Relaxed crystal structures

RuNbO4 (I41md), relaxed in r2SCAN:
{"group": "I4_1md", "cell": {"a": 6.793, "c": 5.811}, "sites": [["Ru", "4a", 0, 0, 0], ["Nb", "4a", 0, 0, 0.4724], ["O", "8b", 0, 0.2008, 0.7389], ["O", "8b", 0, 0.2126, 0.2523]]}

MgRuO4 (P2/c), relaxed in r2SCAN:
{"group": "P2/c", "cell": {"a": 4.637, "b": 5.502, "c": 5.048, "beta": 92.88}, "sites": [["Mg", "2e", 0, 0.1655, 0.25], ["Ru", "2f", 0.5, 0.6623, 0.25], ["O", "4g", 0.236, 0.1328, 0.6066], ["O", "4g", 0.2881, 0.3834, 0.0701]]}

Ac2RuO6 (P21/c), relaxed in r2SCAN:
{"group": "P2_1/c", "cell": {"a": 5.6, "b": 6.523, "c": 9.129, "beta": 122.42}, "sites": [["Ac", "4e", 0.2834, 0.0939, 0.746], ["Ru", "2a", 0, 0, 0], ["O", "4e", 0.1257, 0.0418, 0.2355], ["O", "4e", 0.1881, 0.7392, 0.0568], ["O", "4e", 0.3393, 0.1436, 0.0452]]}

Ac2RuO6 (P212121), relaxed in r2SCAN:
{"group": "P2_12_12_1", "cell": {"a": 8.939, "b": 5.706, "c": 10.901}, "sites": [["Ac", "4a", 0.855, 0.2521, 0.3301], ["Ac", "4a", 0.9575, 0.2509, 0.9428], ["Ru", "4a", 0.2581, 0.3014, 0.3594], ["O", "4a", 0.2813, 0.5115, 0.5044], ["O", "4a", 0.0826, 0.4983, 0.3397], ["O", "4a", 0.3758, 0.5227, 0.2734], ["O", "4a", 0.3893, 0.1116, 0.4395], ["O", "4a", 0.104, 0.0683, 0.4101], ["O", "4a", 0.2565, 0.1427, 0.2034]]}

Al2RuO6 (P42/mnm), relaxed in r2SCAN:
{"group": "P4_2/mnm", "cell": {"a": 4.44, "c": 8.62}, "sites": [["Ru", "2a", 0, 0, 0], ["Al", "4e", 0, 0, 0.3347], ["O", "4f", 0.3047, 0.3047, 0], ["O", "8j", 0.3018, 0.3018, 0.3321]]}

RuNbO4 (Cmmm), relaxed in r2SCAN:
{"group": "Cmmm", "cell": {"a": 6.641, "b": 6.686, "c": 3.046}, "sites": [["Ru", "2a", 0, 0, 0], ["Nb", "2c", 0.5, 0, 0.5], ["O", "4h", 0.2009, 0, 0.5], ["O", "4i", 0, 0.3055, 0]]}

RuNbO4 (C2/m), relaxed in r2SCAN:
{"group": "C2/m", "cell": {"a": 9.303, "b": 6.121, "c": 4.7, "beta": 90.22}, "sites": [["Ru", "4g", 0, 0.2637, 0], ["Nb", "4i", 0.2257, 0, 0.4703], ["O", "8j", 0.1539, 0.2691, 0.31], ["O", "4i", 0.3898, 0, 0.197], ["O", "4i", 0.0911, 0, 0.7947]]}

RuNbO4 (C2/m), no spin, relaxed in r2SCAN:
{"group": "C2/m", "cell": {"a": 9.243, "b": 6.196, "c": 4.654, "beta": 89.74}, "sites": [["Ru", "4g", 0, 0.2598, 0], ["Nb", "4i", 0.228, 0, 0.4676], ["O", "8j", 0.1539, 0.2667, 0.31], ["O", "4i", 0.3911, 0, 0.1931], ["O", "4i", 0.0891, 0, 0.8012]]}
